Relaxed surfaces of Ti2NO (R-3m)

Miller indices refer to the conventional cell with roughly a = 3.0 Å, c = 14.9 Å. A slab's termination, or an adsorbate's site, needn't be the most stable one. Unless it was free, the lattice is the bulk crystal's, which may come from another functional.

A (10-14) slab (4 N, 4 O and 8 Ti atoms), relaxed in r2SCAN:
16
Lattice="3.0075 0 0 0 6.0423 0 0 0 21.2537" pbc="T T F"
N 1.504 4.568 7.252
O 1.504 1.555 7.45
Ti 0 5.942 7.544
Ti 0 3.194 7.555
Ti 1.504 4.604 9.425
N 0 0.003 9.558
Ti 1.504 1.426 9.61
O 0 3.03 9.618
Ti 0 0.071 11.643
O 1.504 4.51 11.636
N 1.504 1.494 11.696
Ti 0 2.935 11.829
Ti 1.504 1.597 13.71
Ti 1.504 4.345 13.698
O 0 5.984 13.803
N 0 2.972 14.002

A (10-14) slab with H added as an adsorbate (1 H, 8 N, 8 O and 16 Ti atoms), relaxed in r2SCAN with the first 16 atoms held:
33
Lattice="6.015 0 0 0 6.0423 0 0 0 21.2537" pbc="T T F"
N 1.504 4.568 6.002
N 4.511 4.568 6.002
O 1.504 1.555 6.2
O 4.511 1.555 6.2
Ti 0 3.194 6.305
Ti 3.008 3.194 6.305
Ti 0 5.942 6.294
Ti 3.008 5.942 6.294
Ti 1.504 4.604 8.175
Ti 4.511 4.604 8.175
N 0 0.003 8.308
N 3.008 0.003 8.308
Ti 1.504 1.426 8.36
Ti 4.511 1.426 8.36
O 0 3.03 8.368
O 3.008 3.03 8.368
Ti 0.009 0.077 10.386
Ti 2.998 0.077 10.386
N 1.504 1.491 10.447
N 4.511 1.474 10.43
O 1.504 4.5 10.416
O 4.511 4.501 10.412
Ti 3.011 2.91 10.566
Ti 6.012 2.91 10.566
Ti 4.511 1.579 12.448
Ti 1.504 1.575 12.471
Ti 4.511 4.321 12.482
O 3.019 5.973 12.486
O 6.003 5.973 12.486
N 0.006 2.967 12.715
N 3.002 2.967 12.715
Ti 1.504 4.353 12.709
H 1.504 4.65 14.425

A (10-14) slab with H added as an adsorbate (1 H, 8 N, 8 O and 16 Ti atoms), relaxed in r2SCAN with the first 16 atoms held:
33
Lattice="6.015 0 0 0 6.0423 0 0 0 21.2537" pbc="T T F"
N 1.504 4.568 6.002
N 4.511 4.568 6.002
O 1.504 1.555 6.2
O 4.511 1.555 6.2
Ti 0 3.194 6.305
Ti 3.008 3.194 6.305
Ti 0 5.942 6.294
Ti 3.008 5.942 6.294
Ti 1.504 4.604 8.175
Ti 4.511 4.604 8.175
N 0 0.003 8.308
N 3.008 0.003 8.308
Ti 1.504 1.426 8.36
Ti 4.511 1.426 8.36
O 0 3.03 8.368
O 3.008 3.03 8.368
Ti 0 0.088 10.356
Ti 3.008 0.053 10.402
N 1.48 1.486 10.431
N 4.535 1.486 10.431
O 1.519 4.497 10.443
O 4.496 4.497 10.443
Ti 3.008 2.862 10.527
Ti 0 2.969 10.632
Ti 1.521 1.508 12.443
Ti 4.494 1.508 12.443
O 0 5.962 12.381
O 3.008 6.015 12.517
N 3.008 2.964 12.664
Ti 1.291 4.271 12.663
Ti 4.724 4.271 12.663
N 0 2.742 12.762
H 0 4.576 14.184

A (10-14) slab (8 N, 8 O and 16 Ti atoms), relaxed in HSE06+D4 with the first 16 atoms held:
32
Lattice="6.015 0 0 0 6.0423 0 0 0 21.2537" pbc="T T F"
N 1.504 4.568 6.002
N 4.511 4.568 6.002
O 1.504 1.555 6.2
O 4.511 1.555 6.2
Ti 0 3.194 6.305
Ti 3.008 3.194 6.305
Ti 0 5.942 6.294
Ti 3.008 5.942 6.294
Ti 1.504 4.604 8.175
Ti 4.511 4.604 8.175
N 0 0.003 8.308
N 3.008 0.003 8.308
Ti 1.504 1.426 8.36
Ti 4.511 1.426 8.36
O 0 3.03 8.368
O 3.008 3.03 8.368
Ti 0 0.074 10.348
Ti 3.008 0.074 10.348
N 1.504 1.484 10.409
N 4.511 1.484 10.409
O 1.504 4.495 10.354
O 4.511 4.495 10.354
Ti 0 2.916 10.534
Ti 3.008 2.916 10.534
Ti 1.504 1.602 12.395
Ti 4.511 1.602 12.395
Ti 1.504 4.316 12.382
Ti 4.511 4.316 12.382
O 0 5.963 12.494
O 3.008 5.963 12.494
N 0 2.956 12.686
N 3.008 2.956 12.686

A (10-14) slab with H added as an adsorbate (1 H, 8 N, 8 O and 16 Ti atoms), relaxed in HSE06+D4 with the first 16 atoms held:
33
Lattice="6.015 0 0 0 6.0423 0 0 0 21.2537" pbc="T T F"
N 1.504 4.568 6.002
N 4.511 4.568 6.002
O 1.504 1.555 6.2
O 4.511 1.555 6.2
Ti 0 3.194 6.305
Ti 3.008 3.194 6.305
Ti 0 5.942 6.294
Ti 3.008 5.942 6.294
Ti 1.504 4.604 8.175
Ti 4.511 4.604 8.175
N 0 0.003 8.308
N 3.008 0.003 8.308
Ti 1.504 1.426 8.36
Ti 4.511 1.426 8.36
O 0 3.03 8.368
O 3.008 3.03 8.368
Ti 0.009 0.082 10.348
Ti 2.999 0.082 10.348
N 1.504 1.48 10.413
N 4.511 1.454 10.395
O 1.504 4.496 10.407
O 4.511 4.489 10.377
Ti 3.017 2.875 10.513
Ti 6.005 2.875 10.513
Ti 1.504 1.596 12.401
Ti 4.511 1.587 12.381
Ti 4.511 4.29 12.412
O 3.024 5.956 12.418
O 5.999 5.956 12.418
N 0.007 2.97 12.644
N 3 2.97 12.644
Ti 1.504 4.327 12.639
H 1.504 4.646 14.338
